Relaxed structures from a DFT study of the Si vacancy at the C core of the Frank partial of vacancy type in SiC (P63mc)

They can include metastable forms and reference structures, such as a clean host or a free molecule. Learned potentials proposed many of the starting structures, and made any amorphous part.

The defect in the dipole's cell (C360Si359, charge -2), relaxed in r2SCAN:
719
Lattice="15.9459 -19.0004 0.0069 16.0182 19.0004 0.1043 0 0 12.3107" pbc="T T T"
Si 19.474 -8.428 0.049
C 14.2 -6.49 0.047
Si 5.438 2.921 0.03
C 21.253 -8.983 0.052
C 19.482 -6.539 0.07
Si 15.983 -5.928 0.066
Si 21.237 -5.861 0.074
C 16.034 -4.057 0.1
C 21.253 -3.994 0.093
C 10.725 -3.729 0.059
Si 17.795 -3.435 0.107
Si 12.554 -3.342 0.096
C 17.873 -1.562 0.146
Si 21.358 -0.911 0.148
C 8.977 2.859 0.121
Si 10.713 3.738 0.147
Si 21.247 3.991 0.144
Si 16.027 4.056 0.147
C 10.689 5.606 0.112
Si 7.113 5.759 0.071
C 16.009 5.93 0.119
C 21.275 5.85 0.105
Si 12.452 6.372 0.114
Si 17.768 6.572 0.113
C 7.127 7.673 0.061
C 12.469 8.254 0.093
C 17.769 8.463 0.089
Si 10.661 8.686 0.084
Si 15.991 9.078 0.088
C 10.666 10.569 0.063
C 12.7 -1.516 0.178
Si 10.985 -0.876 0.221
Si 16.131 -0.934 0.155
C 16.12 0.931 0.185
Si 14.378 1.549 0.196
Si 19.536 1.552 0.217
C 14.291 3.409 0.154
C 19.491 3.422 0.152
C 10.994 0.911 0.268
C 21.273 0.918 0.3
Si 9.134 0.993 0.381
C 25.256 0.462 1.347
C 8.015 -3.351 1.401
Si 4.454 -2.256 1.438
C 4.32 -0.439 1.422
Si 0.792 0.319 1.438
C 16.783 -16.751 1.479
C 18.62 -14.189 1.529
C 13.234 -14.039 1.504
Si 15.037 -13.491 1.518
C 15.044 -11.569 1.545
C 9.731 -11.103 1.518
Si 13.29 -10.826 1.537
C 7.947 -8.395 1.501
Si 11.517 -8.154 1.538
C 6.169 -5.681 1.479
Si 7.976 -5.238 1.46
C 2.616 -2.936 1.453
Si 24.229 -1.102 1.538
C 30.881 -0.307 1.544
Si 27.185 0.529 1.481
C 6.369 2.582 1.538
Si 2.684 2.875 1.487
Si 20.413 -13.498 1.555
C 20.399 -11.562 1.576
Si 18.61 -10.989 1.565
C 18.597 -9.086 1.582
C 13.269 -8.934 1.554
C 23.927 -8.737 1.601
Si 16.831 -8.453 1.577
Si 22.119 -8.299 1.596
C 16.846 -6.563 1.601
C 22.119 -6.429 1.61
C 11.527 -6.275 1.555
Si 18.611 -5.933 1.612
Si 13.342 -5.835 1.588
Si 23.867 -5.708 1.6
C 18.648 -4.059 1.639
C 13.404 -3.987 1.632
C 23.844 -3.887 1.597
Si 15.183 -3.417 1.644
Si 20.397 -3.401 1.64
Si 9.823 -3.033 1.597
Si 25.498 -2.975 1.592
C 29.106 -2.934 1.568
C 27.364 2.52 1.565
Si 29.191 3.023 1.579
Si 7.998 3.356 1.633
Si 23.877 3.8 1.577
C 8.059 5.275 1.618
C 23.932 5.645 1.588
Si 25.755 6.001 1.602
Si 9.775 6.114 1.643
Si 20.414 6.509 1.642
C 9.804 7.999 1.626
Si 7.983 8.38 1.605
C 15.124 8.422 1.632
C 20.417 8.389 1.621
Si 23.994 8.721 1.608
Si 13.329 8.941 1.628
Si 18.655 9.08 1.624
C 13.32 10.841 1.607
C 18.642 10.975 1.606
Si 11.512 11.3 1.601
Si 22.203 11.417 1.603
Si 16.857 11.632 1.604
C 11.497 13.216 1.589
C 16.835 13.543 1.585
Si 13.219 14.089 1.582
Si 18.634 14.175 1.58
Si 14.973 16.755 1.558
C 15.278 -1.552 1.691
C 20.49 -1.54 1.681
Si 13.546 -0.918 1.713
Si 18.73 -0.935 1.689
C 13.549 0.925 1.738
C 18.693 0.93 1.745
Si 16.953 1.563 1.723
C 11.673 3.319 1.693
C 16.894 3.439 1.689
C 22.091 3.36 1.688
Si 13.4 3.987 1.687
Si 18.638 4.056 1.686
C 13.37 5.84 1.658
C 18.64 5.931 1.655
Si 15.121 6.535 1.654
C 9.943 -1.203 1.768
Si 11.796 1.501 1.779
Si 22.166 1.515 1.878
C 8.688 -0.126 2.003
C 7.391 -0.646 2.663
Si 24.477 1.276 2.833
Si 7.197 -2.535 2.898
Si 3.557 0.283 2.903
C 14.039 -16.692 3.011
Si 15.881 -16.101 3.021
Si 12.385 -13.301 3.047
Si 8.849 -7.856 3.04
C 8.839 -5.966 3.019
Si 5.315 -4.94 3.01
C 5.354 -3.016 2.976
C 1.674 -0.323 2.988
C 28.052 -0.271 3.044
C 3.59 2.246 3.014
Si 5.422 2.968 3.014
C 15.914 -14.17 3.053
Si 17.72 -13.554 3.069
C 17.719 -11.628 3.098
C 12.385 -11.387 3.071
Si 15.946 -10.969 3.09
Si 21.262 -10.874 3.127
Si 10.639 -10.573 3.061
C 15.937 -9.071 3.109
C 21.252 -8.982 3.132
C 10.604 -8.686 3.07
Si 14.181 -8.368 3.1
Si 19.474 -8.427 3.127
Si 24.8 -8.037 3.141
C 14.2 -6.49 3.125
C 19.482 -6.538 3.148
C 24.801 -6.164 3.139
Si 15.983 -5.928 3.143
Si 10.664 -5.58 3.092
Si 26.523 -5.267 3.135
C 10.717 -3.721 3.138
Si 22.992 -3.314 3.135
C 26.491 -3.337 3.129
Si 28.159 -2.333 3.102
C 23.155 -1.417 3.109
Si 29.96 0.354 3.08
C 24.697 3.093 3.094
Si 26.545 3.323 3.114
C 5.363 4.946 3.114
C 26.602 5.245 3.137
Si 7.112 5.766 3.141
Si 23.074 6.329 3.139
C 7.126 7.677 3.145
C 23.076 8.2 3.146
C 10.666 10.569 3.144
C 21.305 10.842 3.144
C 15.974 10.978 3.148
Si 14.176 11.553 3.143
Si 19.54 11.59 3.142
C 14.146 13.492 3.124
C 19.529 13.501 3.122
Si 15.929 14.189 3.118
C 15.895 16.113 3.101
Si 17.728 16.755 3.084
Si 21.237 -5.861 3.151
C 16.034 -4.057 3.177
C 21.254 -3.994 3.17
Si 17.795 -3.435 3.184
Si 12.548 -3.34 3.173
C 17.873 -1.561 3.223
C 12.682 -1.513 3.249
Si 16.13 -0.934 3.23
Si 21.359 -0.911 3.226
C 8.992 2.882 3.185
C 14.29 3.41 3.23
C 19.491 3.423 3.229
Si 10.72 3.747 3.219
Si 21.247 3.991 3.222
Si 16.026 4.056 3.223
C 10.693 5.612 3.188
C 16.009 5.93 3.197
C 21.275 5.85 3.183
Si 12.453 6.374 3.192
Si 17.768 6.572 3.191
C 12.47 8.255 3.172
C 17.769 8.463 3.168
Si 10.661 8.687 3.162
Si 21.321 8.957 3.156
Si 15.991 9.078 3.168
Si 10.96 -0.877 3.285
C 11.014 0.91 3.339
C 16.117 0.932 3.259
Si 14.375 1.549 3.267
Si 19.537 1.553 3.294
C 21.273 0.918 3.378
Si 9.182 1.028 3.424
Si 6.33 0.23 4.182
C 4.478 -0.358 4.432
C 25.255 0.463 4.425
Si 7.975 -5.238 4.543
C 8.009 -3.353 4.488
C 2.629 -2.902 4.526
Si 4.464 -2.298 4.492
Si 0.778 0.321 4.514
Si 2.676 2.877 4.546
C 16.779 -16.75 4.559
C 18.615 -14.189 4.609
C 13.233 -14.039 4.582
Si 15.036 -13.49 4.595
Si 20.401 -13.485 4.638
C 15.043 -11.569 4.623
C 9.731 -11.103 4.596
Si 18.606 -10.985 4.646
Si 13.289 -10.825 4.615
C 13.269 -8.934 4.632
C 7.946 -8.394 4.579
Si 11.517 -8.152 4.615
C 11.526 -6.273 4.631
C 6.167 -5.684 4.557
C 29.106 -2.934 4.647
Si 24.229 -1.102 4.616
C 30.875 -0.307 4.629
Si 27.185 0.53 4.56
C 6.345 2.314 4.553
C 27.364 2.52 4.643
Si 14.972 16.756 4.636
C 20.394 -11.556 4.666
C 18.597 -9.084 4.66
C 23.927 -8.738 4.68
Si 16.831 -8.453 4.654
Si 22.12 -8.299 4.675
C 16.846 -6.563 4.679
C 22.119 -6.429 4.688
Si 18.611 -5.933 4.69
Si 13.342 -5.834 4.664
Si 23.867 -5.707 4.678
C 18.648 -4.059 4.716
C 13.403 -3.986 4.707
C 23.844 -3.886 4.675
Si 15.183 -3.417 4.72
Si 20.397 -3.401 4.717
Si 9.816 -3.021 4.678
Si 25.498 -2.975 4.671
Si 29.191 3.023 4.657
Si 8.029 3.309 4.694
Si 23.877 3.8 4.654
C 8.03 5.23 4.693
C 23.932 5.645 4.666
C 13.372 5.841 4.736
C 18.64 5.932 4.733
Si 25.755 6.001 4.68
Si 9.773 6.098 4.717
Si 15.122 6.536 4.732
Si 20.414 6.509 4.72
C 9.797 7.987 4.703
Si 7.981 8.381 4.683
C 15.124 8.422 4.711
C 20.417 8.389 4.699
Si 23.994 8.721 4.686
Si 13.329 8.941 4.707
Si 18.655 9.08 4.702
C 13.321 10.842 4.686
C 18.643 10.975 4.685
Si 11.512 11.301 4.68
Si 22.202 11.415 4.68
Si 16.86 11.636 4.682
C 11.497 13.216 4.668
C 16.842 13.555 4.662
Si 13.219 14.089 4.66
Si 18.643 14.18 4.654
C 15.275 -1.552 4.765
C 20.491 -1.54 4.758
Si 13.542 -0.917 4.784
Si 18.731 -0.935 4.765
C 13.556 0.925 4.814
C 18.692 0.93 4.822
Si 16.953 1.563 4.798
C 11.676 3.32 4.769
C 16.893 3.439 4.766
C 22.091 3.36 4.765
Si 13.403 3.988 4.764
Si 18.638 4.057 4.764
C 9.946 -1.186 4.86
Si 11.808 1.502 4.854
Si 22.165 1.515 4.956
C 8.758 -0.07 5.092
C 7.275 -0.551 5.612
Si 24.476 1.276 5.911
C 5.351 -3.002 6.049
Si 7.185 -2.504 5.959
C 1.716 -0.322 6.044
Si 3.573 0.306 5.997
C 14.039 -16.692 6.09
Si 15.88 -16.1 6.099
C 15.913 -14.171 6.132
Si 17.716 -13.556 6.146
Si 12.384 -13.3 6.124
C 12.384 -11.387 6.149
Si 10.639 -10.573 6.138
C 10.603 -8.685 6.147
Si 8.85 -7.856 6.119
C 8.841 -5.964 6.098
Si 5.319 -4.941 6.086
C 28.052 -0.27 6.124
C 3.588 2.242 6.087
Si 5.408 2.914 6.098
C 17.716 -11.631 6.177
Si 15.945 -10.97 6.168
Si 21.263 -10.874 6.205
C 15.938 -9.072 6.186
C 21.255 -8.983 6.211
Si 14.182 -8.368 6.177
Si 19.475 -8.429 6.205
Si 24.8 -8.037 6.219
C 14.201 -6.491 6.2
C 19.483 -6.539 6.226
C 24.802 -6.165 6.217
Si 15.985 -5.928 6.22
Si 21.237 -5.861 6.229
Si 10.665 -5.578 6.168
Si 26.523 -5.266 6.213
C 21.253 -3.994 6.248
C 10.719 -3.716 6.212
Si 12.552 -3.34 6.249
Si 22.991 -3.313 6.213
C 26.492 -3.336 6.207
Si 28.159 -2.332 6.181
C 23.154 -1.417 6.187
Si 29.959 0.355 6.16
C 24.696 3.093 6.172
Si 26.545 3.323 6.191
C 5.38 4.889 6.163
C 26.601 5.245 6.215
Si 7.115 5.75 6.219
Si 23.074 6.328 6.217
C 7.126 7.664 6.221
C 23.076 8.2 6.223
C 12.468 8.254 6.25
C 17.769 8.464 6.246
Si 10.658 8.681 6.24
Si 21.321 8.957 6.234
Si 15.992 9.08 6.245
C 10.665 10.566 6.221
C 21.305 10.844 6.223
C 15.976 10.982 6.225
Si 14.177 11.554 6.22
Si 19.541 11.591 6.22
C 14.149 13.495 6.202
C 19.532 13.508 6.2
Si 15.933 14.192 6.197
C 15.904 16.118 6.178
Si 17.736 16.756 6.166
C 16.036 -4.058 6.253
Si 17.796 -3.435 6.26
C 17.875 -1.562 6.298
C 12.695 -1.514 6.327
Si 16.133 -0.934 6.304
Si 21.358 -0.911 6.303
C 16.122 0.931 6.335
Si 14.382 1.55 6.343
C 8.987 2.868 6.267
C 14.292 3.41 6.307
C 19.49 3.422 6.307
Si 10.727 3.743 6.297
Si 21.246 3.99 6.3
Si 16.028 4.057 6.301
C 10.689 5.606 6.266
C 21.275 5.85 6.261
C 16.01 5.93 6.275
Si 12.454 6.373 6.269
Si 17.769 6.572 6.269
Si 10.98 -0.873 6.367
C 11.042 0.915 6.424
Si 19.535 1.552 6.372
C 21.272 0.918 6.456
Si 9.219 1.024 6.521
Si 6.346 0.237 7.351
C 4.491 -0.353 7.516
C 25.254 0.463 7.503
C 16.786 -16.751 7.635
C 6.171 -5.676 7.634
Si 7.977 -5.224 7.614
C 8.009 -3.322 7.554
C 2.634 -2.899 7.606
Si 4.469 -2.299 7.581
Si 0.801 0.324 7.593
Si 27.183 0.53 7.638
C 6.347 2.298 7.638
Si 2.675 2.876 7.636
C 18.619 -14.196 7.684
C 13.233 -14.038 7.66
Si 15.035 -13.49 7.674
Si 20.411 -13.515 7.71
C 15.042 -11.569 7.701
C 20.401 -11.578 7.734
C 9.731 -11.103 7.673
Si 18.609 -10.994 7.721
Si 13.289 -10.825 7.693
C 18.6 -9.09 7.737
C 13.27 -8.934 7.709
Si 16.832 -8.455 7.732
C 7.946 -8.396 7.655
Si 11.518 -8.153 7.691
C 11.529 -6.275 7.705
Si 13.345 -5.836 7.74
Si 25.498 -2.974 7.748
C 29.111 -2.932 7.724
Si 24.228 -1.102 7.694
C 30.893 -0.305 7.701
C 27.364 2.52 7.721
Si 29.191 3.024 7.736
Si 23.876 3.8 7.732
C 23.932 5.645 7.744
C 11.498 13.216 7.745
C 16.845 13.558 7.741
Si 13.221 14.09 7.738
Si 18.646 14.181 7.735
Si 14.978 16.758 7.715
C 23.927 -8.741 7.757
Si 22.121 -8.298 7.752
C 16.847 -6.565 7.756
C 22.12 -6.429 7.765
Si 18.611 -5.933 7.767
Si 23.868 -5.707 7.756
C 18.648 -4.059 7.794
C 13.409 -3.988 7.781
C 23.843 -3.886 7.753
Si 15.188 -3.418 7.796
Si 20.397 -3.401 7.795
Si 9.825 -3.02 7.753
C 15.287 -1.554 7.84
C 20.49 -1.54 7.836
Si 18.73 -0.935 7.843
Si 8.034 3.305 7.782
C 11.678 3.321 7.848
C 16.893 3.439 7.844
C 22.09 3.36 7.843
Si 13.406 3.989 7.842
Si 18.638 4.056 7.842
C 8.029 5.222 7.773
C 13.372 5.841 7.813
C 18.64 5.931 7.811
Si 25.755 6.001 7.758
Si 9.773 6.095 7.797
Si 15.123 6.536 7.81
Si 20.414 6.509 7.798
C 9.797 7.983 7.781
Si 7.981 8.376 7.761
C 15.124 8.423 7.788
C 20.417 8.39 7.777
Si 23.994 8.72 7.763
Si 13.329 8.941 7.784
Si 18.656 9.081 7.78
C 13.321 10.842 7.763
C 18.644 10.977 7.763
Si 11.512 11.299 7.757
Si 22.205 11.418 7.758
Si 16.861 11.638 7.76
C 9.967 -1.189 7.938
Si 13.559 -0.917 7.859
C 13.572 0.925 7.892
C 18.691 0.929 7.9
Si 11.831 1.506 7.935
Si 16.952 1.562 7.878
Si 22.165 1.515 8.034
C 8.772 -0.089 8.168
C 7.309 -0.568 8.696
Si 24.476 1.276 8.989
C 5.359 -2.997 9.131
Si 7.198 -2.501 9.055
C 1.726 -0.322 9.125
Si 3.584 0.308 9.106
C 14.042 -16.691 9.166
Si 15.884 -16.1 9.181
C 15.914 -14.171 9.208
Si 17.719 -13.559 9.227
Si 12.384 -13.3 9.202
C 12.385 -11.387 9.227
Si 15.945 -10.971 9.245
Si 10.639 -10.573 9.215
C 10.605 -8.686 9.224
Si 8.851 -7.857 9.192
C 8.844 -5.967 9.166
Si 10.67 -5.583 9.241
Si 5.324 -4.938 9.168
C 28.054 -0.269 9.197
Si 29.963 0.355 9.235
C 3.593 2.24 9.172
Si 5.41 2.91 9.202
C 24.696 3.093 9.25
C 5.384 4.882 9.242
C 17.717 -11.633 9.252
Si 21.263 -10.877 9.278
C 15.938 -9.073 9.264
C 21.255 -8.985 9.284
Si 14.182 -8.368 9.255
Si 19.475 -8.43 9.282
Si 24.8 -8.037 9.296
C 14.201 -6.49 9.279
C 19.483 -6.54 9.303
C 24.802 -6.165 9.293
Si 15.984 -5.928 9.298
Si 21.237 -5.861 9.307
Si 26.524 -5.266 9.29
C 16.035 -4.058 9.332
C 21.253 -3.994 9.326
C 10.73 -3.726 9.282
Si 17.796 -3.435 9.339
Si 12.561 -3.343 9.323
Si 22.991 -3.313 9.291
C 26.492 -3.336 9.284
Si 28.16 -2.331 9.258
C 23.154 -1.417 9.265
C 8.988 2.862 9.35
Si 26.544 3.323 9.269
C 26.601 5.245 9.293
C 10.688 5.605 9.345
Si 7.117 5.747 9.302
C 21.275 5.85 9.338
Si 23.074 6.329 9.294
Si 12.454 6.373 9.348
Si 17.768 6.572 9.346
C 7.126 7.661 9.297
C 23.076 8.2 9.301
C 12.468 8.253 9.327
C 17.769 8.464 9.323
Si 10.658 8.681 9.318
Si 21.322 8.958 9.311
Si 15.992 9.08 9.323
C 10.665 10.565 9.297
C 21.306 10.845 9.299
C 15.977 10.983 9.303
Si 14.177 11.555 9.298
Si 19.542 11.593 9.298
C 14.15 13.496 9.279
C 19.535 13.511 9.279
Si 15.935 14.193 9.277
C 15.908 16.12 9.257
Si 17.741 16.757 9.253
C 17.875 -1.562 9.378
C 12.72 -1.519 9.397
Si 11.016 -0.877 9.436
Si 16.133 -0.935 9.386
Si 21.357 -0.911 9.381
C 16.121 0.93 9.418
Si 14.38 1.548 9.429
C 14.291 3.409 9.387
C 19.49 3.422 9.385
Si 10.729 3.743 9.379
Si 21.246 3.99 9.377
Si 16.027 4.056 9.38
C 16.01 5.929 9.352
C 11.061 0.913 9.493
C 21.272 0.918 9.533
Si 19.535 1.552 9.45
Si 9.246 1.02 9.589
Si 6.332 0.28 10.534
C 8.032 -3.361 10.625
C 4.509 -0.352 10.623
C 25.256 0.462 10.58
C 16.788 -16.751 10.713
C 13.234 -14.038 10.737
C 7.948 -8.394 10.732
C 6.173 -5.677 10.712
Si 7.986 -5.241 10.688
C 2.64 -2.895 10.688
Si 4.481 -2.293 10.674
Si 0.795 0.322 10.677
Si 27.186 0.53 10.714
C 6.351 2.303 10.743
Si 2.687 2.87 10.734
C 18.62 -14.195 10.761
Si 15.037 -13.491 10.752
Si 20.408 -13.5 10.789
C 15.043 -11.57 10.778
C 20.397 -11.565 10.802
C 9.731 -11.103 10.751
Si 18.608 -10.989 10.796
Si 13.289 -10.826 10.77
C 18.598 -9.086 10.814
C 13.27 -8.934 10.787
C 23.927 -8.739 10.833
Si 16.831 -8.454 10.81
Si 22.12 -8.3 10.829
Si 11.518 -8.154 10.769
C 16.846 -6.563 10.834
C 22.119 -6.43 10.842
C 11.528 -6.275 10.784
Si 18.611 -5.933 10.845
Si 13.343 -5.835 10.82
Si 23.867 -5.707 10.833
C 23.843 -3.887 10.83
Si 9.844 -3.041 10.824
Si 25.498 -2.975 10.825
C 29.109 -2.933 10.801
Si 24.228 -1.102 10.771
C 30.884 -0.305 10.772
C 27.365 2.52 10.798
Si 29.192 3.024 10.813
Si 23.877 3.8 10.81
C 23.932 5.645 10.821
Si 25.755 6.001 10.835
Si 7.981 8.379 10.839
Si 23.995 8.721 10.841
C 13.321 10.842 10.839
C 18.644 10.977 10.84
Si 11.513 11.301 10.834
Si 22.204 11.418 10.836
Si 16.862 11.638 10.838
C 11.498 13.216 10.822
C 16.846 13.558 10.819
Si 13.22 14.09 10.815
Si 18.649 14.185 10.817
Si 14.976 16.758 10.794
C 18.647 -4.059 10.872
C 13.406 -3.987 10.863
Si 15.185 -3.418 10.876
Si 20.396 -3.401 10.873
C 15.282 -1.553 10.923
C 20.49 -1.54 10.914
Si 13.552 -0.919 10.946
Si 18.73 -0.935 10.922
Si 8.033 3.304 10.875
C 11.674 3.318 10.93
C 16.893 3.439 10.922
C 22.091 3.36 10.921
Si 13.401 3.986 10.922
Si 18.638 4.056 10.92
C 8.03 5.224 10.852
C 13.371 5.84 10.891
C 18.64 5.931 10.889
Si 9.772 6.095 10.878
Si 15.122 6.535 10.887
Si 20.414 6.509 10.875
C 9.797 7.985 10.859
C 15.123 8.421 10.865
C 20.418 8.39 10.854
Si 13.329 8.941 10.862
Si 18.656 9.081 10.858
C 10.036 -1.216 10.991
C 13.558 0.924 10.979
C 18.692 0.929 10.979
Si 11.809 1.501 11.027
Si 16.953 1.562 10.957
Si 22.165 1.515 11.111
C 8.831 -0.179 11.172
C 7.494 -0.732 11.519
Si 7.216 -2.526 12.12
Si 24.477 1.276 12.066
C 14.041 -16.692 12.242
Si 5.323 -4.929 12.246
C 5.368 -2.993 12.211
C 1.7 -0.321 12.192
Si 3.609 0.289 12.246
Si 15.884 -16.101 12.257
C 15.915 -14.17 12.286
Si 17.721 -13.556 12.304
Si 12.385 -13.3 12.28
C 17.719 -11.63 12.329
C 12.385 -11.387 12.304
Si 15.947 -10.97 12.322
Si 10.64 -10.573 12.293
C 15.937 -9.072 12.342
C 10.605 -8.686 12.303
Si 14.181 -8.368 12.333
Si 8.85 -7.858 12.273
C 8.842 -5.969 12.25
Si 10.667 -5.585 12.325
Si 28.159 -2.333 12.335
C 23.155 -1.417 12.343
C 28.053 -0.27 12.276
Si 29.962 0.354 12.311
C 3.604 2.241 12.263
C 24.697 3.093 12.327
Si 26.545 3.323 12.346
C 5.371 4.924 12.303
C 15.901 16.116 12.333
Si 17.738 16.759 12.337
Si 21.263 -10.875 12.354
Si 24.8 -8.037 12.374
C 24.801 -6.164 12.371
Si 26.523 -5.267 12.367
Si 22.991 -3.314 12.368
C 26.492 -3.337 12.361
C 26.602 5.245 12.37
Si 23.074 6.329 12.372
C 23.077 8.201 12.378
Si 21.322 8.958 12.389
C 21.306 10.843 12.377
C 15.975 10.979 12.378
Si 14.176 11.553 12.375
Si 19.542 11.593 12.375
C 14.147 13.493 12.356
C 19.535 13.508 12.356
Si 15.932 14.191 12.355
